Relaxed structures from a DFT study of these cases, among others:
- the reaction AlBr* + F* + HBr(g) → AlBr2* + HF(g) at a top Al atom (originally bonded to 3 O and 3 F) on fluorinated α-Al2O3(0001), with 15.3 F per nm²
- the reaction AlBr2* + F* → Al vacancy + AlFBr2(g) at a top Al atom (originally bonded to 3 O and 3 F) on fluorinated α-Al2O3(0001), with 15.3 F per nm²
- the reaction Al* + 3 F* → Al vacancy + AlF3(g) at a top Al atom (originally bonded to 3 O and 3 F) on fluorinated α-Al2O3(0001), with 15.3 F per nm²
- the reaction Al* + 3 F* + 2 HBr(g) → Al vacancy + AlFBr2(g) + 2 HF(g) at a top Al atom (originally bonded to 3 O and 3 F) on fluorinated α-Al2O3(0001), with 15.3 F per nm²
- gaseous AlFBr2
- the reaction AlBr* + F* + SiBr4(g) → AlBr2* + SiFBr3(g) at a top Al atom (originally bonded to 3 O and 3 F) on fluorinated α-Al2O3(0001), with 15.3 F per nm²
- the reaction Al* + 3 F* + 2 SiBr4(g) → Al vacancy + AlFBr2(g) + 2 SiFBr3(g) at a top Al atom (originally bonded to 3 O and 3 F) on fluorinated α-Al2O3(0001), with 15.3 F per nm²
- a top Al atom (originally bonded to 3 O and 3 F) carrying 1 Br (the surface has 1 F fewer) on fluorinated α-Al2O3(0001), with 15.3 F per nm²

They can include metastable forms and reference structures, such as a clean host or a free molecule. Learned potentials proposed many of the starting structures, and made any amorphous part.

A slab (Al42Br2F40O42), relaxed in r2SCAN+rVV10 with the first 28 atoms held:
126
Lattice="12.5758 0 0 -6.2879 10.891 0 0 0 25" pbc="T T F"
F 10.91 0.639 6
F 1.387 1.123 6.001
F 3.873 1.349 6.001
F 6.419 2.195 6.001
F 9.472 2.679 6
F -0.618 2.905 6
F 1.928 3.751 6
F 4.981 4.235 6
F 7.466 4.461 6
F -2.563 5.307 6
F 0.489 5.791 6
F 2.975 6.017 6
F 5.521 6.863 6
F -4.002 7.347 6
F -1.516 7.573 6
F 1.03 8.419 6.001
F 4.082 8.903 6
F 6.568 9.129 6
F -3.462 9.975 6
F -0.409 10.459 6
F 2.077 10.684 6
Al 5.391 1.038 6.824
Al 0.899 2.593 6.824
Al 8.984 4.149 6.824
Al 4.492 5.705 6.824
Al 0.001 7.261 6.824
Al -4.491 8.817 6.824
Al 3.594 10.373 6.824
Al 6.287 3.631 7.147
Al -2.694 6.744 7.149
Al 0.901 9.854 7.147
Al 2.694 0.517 7.158
Al 10.784 2.072 7.159
Al 1.795 5.185 7.153
Al 5.39 8.3 7.157
O 4.28 0.074 8.061
O 6.781 0.561 8.054
O 9.616 0.924 8.072
O -0.206 1.622 8.102
O 2.276 2.099 8.082
O 5.109 2.48 8.058
O 7.87 3.191 8.057
O 10.373 3.666 8.062
O 0.619 4.027 8.067
O 3.377 4.738 8.063
O 5.877 5.222 8.059
O 8.7 5.596 8.059
O -1.107 6.3 8.051
O 1.389 6.778 8.058
O 4.213 7.146 8.058
O 6.973 7.864 8.068
O -3.105 8.339 8.065
O -0.272 8.7 8.05
O 2.485 9.416 8.057
O 4.985 9.899 8.089
O -4.767 10.264 8.091
Al 8.087 1.56 8.867
Al 3.59 3.105 8.878
Al -0.898 4.674 8.868
Al 7.178 6.229 8.874
Al 2.695 7.784 8.87
Al -1.783 9.33 8.868
Al -6.283 10.88 8.938
Al 5.39 1.033 9.412
Al 8.978 4.16 9.413
Al 4.481 5.702 9.415
Al 0.006 7.257 9.41
Al -4.485 8.826 9.441
Al 3.602 10.38 9.439
Al 0.89 2.571 9.462
O 8.358 0.117 10.226
O 3.875 1.679 10.224
O 6.681 2.043 10.228
O 9.167 2.52 10.213
O 4.699 4.078 10.234
O 7.462 4.785 10.233
O -2.284 5.176 10.196
O 0.211 5.623 10.22
O 2.96 6.327 10.226
O 5.796 6.697 10.219
O 8.296 7.196 10.248
O -1.512 7.892 10.211
O 1.311 8.258 10.221
O 3.797 8.725 10.217
O -0.657 10.279 10.196
O 11.193 0.505 10.319
O -0.635 3.218 10.267
O 2.195 3.587 10.253
O 6.561 9.443 10.276
O -3.165 9.819 10.258
O 1.12 0.935 10.361
Al 6.281 3.639 11.15
Al -2.685 6.746 11.143
Al 5.362 8.26 11.15
Al 0.914 9.849 11.137
Al 2.768 0.523 11.19
Al 10.707 2.119 11.174
Al 1.785 5.19 11.156
Al 8.031 1.558 11.455
Al 3.6 3.132 11.472
Al -0.915 4.681 11.457
Al 7.19 6.214 11.47
Al 2.682 7.772 11.461
Al -1.748 9.328 11.455
Al 6.258 10.838 11.59
F 10.451 3.647 12.21
F -2.07 10.877 12.225
F 7.028 0.388 12.286
F 9.52 1.256 12.297
F 2.635 1.955 12.332
F 5.112 2.811 12.302
F 7.58 3.03 12.296
F 0.594 4.398 12.311
F 3.096 4.592 12.308
F 6.154 5.065 12.299
F 8.708 5.924 12.301
F -1.37 6.147 12.286
F 1.643 6.633 12.294
F 4.18 7.401 12.283
F 6.633 7.634 12.319
F -2.722 8.15 12.311
F -0.238 8.991 12.278
F 2.226 9.254 12.285
F 5.105 9.67 12.266
Br -4.615 10.137 13.096
Br -0.408 1.685 13.151

A slab (Al42Br2F40O42), relaxed in r2SCAN+rVV10 with the first 28 atoms held:
126
Lattice="12.5758 0 0 -6.2879 10.891 0 0 0 25" pbc="T T F"
F 10.91 0.639 6
F 1.387 1.123 6.001
F 3.873 1.349 6.001
F 6.419 2.195 6.001
F 9.472 2.679 6
F -0.618 2.905 6
F 1.928 3.751 6
F 4.981 4.235 6
F 7.466 4.461 6
F -2.563 5.307 6
F 0.489 5.791 6
F 2.975 6.017 6
F 5.521 6.863 6
F -4.002 7.347 6
F -1.516 7.573 6
F 1.03 8.419 6.001
F 4.082 8.903 6
F 6.568 9.129 6
F -3.462 9.975 6
F -0.409 10.459 6
F 2.077 10.684 6
Al 5.391 1.038 6.824
Al 0.899 2.593 6.824
Al 8.984 4.149 6.824
Al 4.492 5.705 6.824
Al 0.001 7.261 6.824
Al -4.491 8.817 6.824
Al 3.594 10.373 6.824
Al 6.288 3.636 7.146
Al 1.802 5.188 7.145
Al -2.699 6.744 7.148
Al 0.897 9.849 7.146
Al 2.672 0.509 7.161
Al 10.801 2.056 7.158
Al 5.396 8.32 7.169
O 9.577 0.933 8.048
O 2.314 2.132 8.044
O 6.982 7.829 8.042
O 4.281 0.077 8.072
O 6.769 0.547 8.072
O -0.2 1.633 8.089
O 5.128 2.482 8.064
O 7.871 3.189 8.072
O 10.37 3.659 8.081
O 0.635 4.05 8.053
O 3.388 4.753 8.062
O 5.881 5.219 8.068
O 8.708 5.582 8.072
O -1.115 6.299 8.069
O 1.383 6.783 8.068
O 4.216 7.149 8.07
O -3.099 8.321 8.062
O -0.284 8.705 8.075
O 2.465 9.412 8.067
O 4.968 9.901 8.093
O -4.771 10.25 8.084
Al 8.074 1.55 8.852
Al 3.612 3.13 8.864
Al -0.881 4.669 8.858
Al 7.18 6.225 8.882
Al 2.696 7.782 8.874
Al -1.816 9.328 8.874
Al -6.279 10.877 9.139
Al 5.396 1.033 9.409
Al 0.946 2.574 9.386
Al 8.967 4.162 9.414
Al 4.498 5.72 9.429
Al -0.009 7.262 9.429
Al -4.529 8.806 9.411
Al 3.598 10.37 9.406
O 11.114 0.513 10.221
O 1.159 1.007 10.221
O 3.899 1.686 10.221
O 6.695 2.036 10.245
O -0.571 3.239 10.199
O 2.224 3.607 10.229
O 4.713 4.082 10.247
O 0.205 5.63 10.248
O 2.964 6.335 10.234
O 5.799 6.708 10.248
O 8.302 7.167 10.24
O 3.787 8.745 10.244
O 6.574 9.382 10.22
O -3.207 9.809 10.226
O 8.347 0.107 10.258
O 9.177 2.504 10.261
O 7.461 4.772 10.251
O -2.289 5.114 10.263
O -1.53 7.884 10.26
O 1.287 8.26 10.257
O -0.717 10.311 10.277
Al 10.821 2.083 10.879
Al 2.67 0.571 10.991
Al 5.418 8.391 11.137
Al 6.292 3.64 11.165
Al 1.8 5.184 11.151
Al -2.709 6.717 11.167
Al 0.867 9.835 11.167
Al 8.056 1.534 11.446
Al 3.596 3.114 11.468
Al -0.891 4.641 11.468
Al 7.159 6.255 11.48
Al 2.708 7.765 11.465
Al -1.857 9.334 11.48
F -1.838 3.314 12.233
F 7.078 0.394 12.341
F 2.56 1.922 12.263
F 5.113 2.792 12.308
F 7.63 2.986 12.323
F 0.619 4.339 12.305
F 3.101 4.567 12.319
F 6.17 5.062 12.325
F 8.671 5.906 12.319
F -1.419 6.065 12.342
F 1.671 6.617 12.309
F 4.222 7.45 12.285
F 6.681 7.735 12.324
F -2.842 8.146 12.322
F -0.339 9.067 12.342
F 2.196 9.236 12.316
F -2.565 10.73 12.326
F 9.663 1.075 12.4
F 4.987 9.729 12.411
Al 10.714 0.034 13.504
Br -0.038 1.327 13.748
Br 3.223 10.266 15.247

A slab (Al42Br2F40O42), relaxed in r2SCAN+rVV10 with the first 28 atoms held:
126
Lattice="12.5758 0 0 -6.2879 10.891 0 0 0 25" pbc="T T F"
F 10.91 0.639 6
F 1.387 1.123 6.001
F 3.873 1.349 6.001
F 6.419 2.195 6.001
F 9.472 2.679 6
F -0.618 2.905 6
F 1.928 3.751 6
F 4.981 4.235 6
F 7.466 4.461 6
F -2.563 5.307 6
F 0.489 5.791 6
F 2.975 6.017 6
F 5.521 6.863 6
F -4.002 7.347 6
F -1.516 7.573 6
F 1.03 8.419 6.001
F 4.082 8.903 6
F 6.568 9.129 6
F -3.462 9.975 6
F -0.409 10.459 6
F 2.077 10.684 6
Al 5.391 1.038 6.824
Al 0.899 2.593 6.824
Al 8.984 4.149 6.824
Al 4.492 5.705 6.824
Al 0.001 7.261 6.824
Al -4.491 8.817 6.824
Al 3.594 10.373 6.824
Al 6.288 3.628 7.146
Al 1.797 5.188 7.147
Al -2.693 6.74 7.144
Al 0.901 9.856 7.147
Al 2.672 0.512 7.163
Al 10.798 2.058 7.162
Al 5.395 8.325 7.162
O 9.579 0.935 8.045
O 2.309 2.137 8.043
O 6.982 7.823 8.044
O 4.272 0.079 8.082
O 6.765 0.556 8.065
O -0.201 1.64 8.085
O 5.111 2.478 8.078
O 7.863 3.193 8.063
O 10.372 3.667 8.072
O 0.633 4.05 8.07
O 3.38 4.753 8.075
O 5.876 5.212 8.064
O 8.713 5.583 8.066
O -1.105 6.297 8.07
O 1.395 6.78 8.074
O 4.218 7.147 8.071
O -3.094 8.317 8.057
O -0.273 8.7 8.067
O 2.471 9.415 8.06
O 4.977 9.906 8.085
O -4.766 10.248 8.089
Al 8.07 1.558 8.866
Al 3.592 3.118 8.869
Al -0.892 4.666 8.874
Al 7.19 6.207 8.867
Al 2.701 7.798 8.871
Al -1.798 9.321 8.864
Al 0.003 0.011 9.134
Al 5.379 1.037 9.432
Al 0.915 2.592 9.403
Al 8.981 4.16 9.412
Al 4.49 5.696 9.41
Al 0.015 7.259 9.43
Al -4.516 8.791 9.392
Al 3.608 10.407 9.404
O 8.348 0.122 10.231
O 11.134 0.513 10.229
O 1.17 1.033 10.205
O 9.166 2.531 10.221
O -0.599 3.216 10.243
O 4.712 4.068 10.242
O 7.468 4.778 10.246
O 5.804 6.677 10.223
O 8.311 7.163 10.234
O 3.82 8.768 10.222
O 6.585 9.391 10.208
O -3.183 9.759 10.22
O -0.689 10.292 10.238
O 3.84 1.666 10.289
O 6.681 2.039 10.251
O 2.216 3.607 10.271
O -2.277 5.13 10.257
O 0.23 5.633 10.261
O 3.01 6.358 10.275
O -1.503 7.879 10.254
O 1.322 8.266 10.25
Al 2.612 0.423 10.98
Al 10.747 2.038 11.005
Al 5.456 8.302 10.981
Al 6.3 3.634 11.163
Al 1.818 5.216 11.177
Al -2.685 6.733 11.165
Al 0.9 9.865 11.152
Al 8.093 1.553 11.472
Al 3.607 3.129 11.463
Al -0.879 4.64 11.476
Al 7.194 6.242 11.474
Al 2.74 7.829 11.476
Al -1.786 9.335 11.468
F -2.305 10.848 12.226
F 7.064 0.411 12.316
F 9.648 1.241 12.269
F 5.101 2.809 12.324
F 7.608 3.022 12.314
F -1.825 3.384 12.287
F 0.644 4.377 12.33
F 3.132 4.586 12.328
F 6.163 5.085 12.311
F 8.695 5.929 12.328
F -1.395 6.09 12.331
F 1.747 6.657 12.342
F 4.304 7.747 12.32
F 6.692 7.756 12.259
F -2.808 8.184 12.318
F -0.28 9.044 12.319
F 2.214 9.285 12.307
F 2.538 2.055 12.543
F -4.662 10.699 12.465
Al 1.769 0.944 13.782
Br -0.312 1.593 14.258
Br 3.213 0.506 15.411
